ZrTe3Se (Ama2)

ZrTe3Se was built from HfTe4 (P4/mcc; itself a constructed crystal) by replacing 25% of the Te by Se in an ordered pattern, then replacing Hf by Zr.

Method
We optimised the atoms and lattice with plane-wave r2SCAN in our DFT code, keeping the symmetry. For comparison we relaxed it with the hybrid HSE06 (our DFT code), PBEsol (our DFT code) and the machine-learned potential SevenNet-l3i5.

Computing times, on virtual CPUs of a shared AMD EPYC server
Method | k-points | One run
r2SCAN (our DFT code) | 5×5×4 | 1.9 min on 1 CPU
PBEsol (our DFT code) | 5×5×4 | 54 s on 1 CPU
mTASK (VASP) | 5×5×4 | not given
MS2 (GPAW) | 5×5×4 | not given
HSE06 (our DFT code) | 5×5×4 | 3 min on 6 CPUs
SevenNet-l3i5 | n/a | under 1 s on 1 CPU
One run is the wall time to compute the 10-atom cell from scratch, at fixed geometry with those k-points, plus any analysis of its bands, orbitals and charges, which differs between methods.

HSE06 tends to make a metal's bands too wide and its moments too large, so a GGA is often nearer to measurement. The density of states is a broadened average over interpolated bands, and can be 20% or more from the value at the Fermi level itself.

Structure
The crystal is orthorhombic (Ama2). Its primitive cell in POSCAR format:
ZrTe3Se
1.0
6.4944 -0.1489 0
-0.1489 6.4944 0
0 0 7.3079
Te Se Zr
6 2 2
Direct
0.1291 0.3521 0
0.8424 0.6723 0
0.6609 0.1367 0
0.1367 0.6609 0.5
0.6723 0.8424 0.5
0.3521 0.1291 0.5
0.3066 0.891 0
0.891 0.3066 0.5
0.0044 0.0044 0.25
0.0044 0.0044 0.75

Stability
At 0 K, PBEsol finds no imaginary vibration at the zone centre.

Properties
Property | Method and value
Formation energy (eV/atom) | r2SCAN gives −0.716, HSE06 gives −0.727, PBEsol gives −0.645, SevenNet-l3i5 gives −0.651
Volume per atom (Å³) | r2SCAN gives 30.81, HSE06 gives 30.13, PBEsol gives 28.48, SevenNet-l3i5 gives 31.16
Bulk modulus (GPa) | r2SCAN gives 31, HSE06 gives 32, PBEsol gives 30, SevenNet-l3i5 gives 19
Density of states at E_F (states/eV per atom) | r2SCAN gives 0.17, HSE06 gives 0.11, PBEsol gives 0.30
Shear modulus (GPa) | r2SCAN gives 24, HSE06 gives 26, PBEsol gives 25, SevenNet-l3i5 gives 12
Debye temperature from elasticity (K) | r2SCAN gives 210, HSE06 gives 216, PBEsol gives 212, SevenNet-l3i5 gives 150

It has no band gap in r2SCAN, and the states at the Fermi level are mainly Zr d and Te p. It has none in HSE06 either.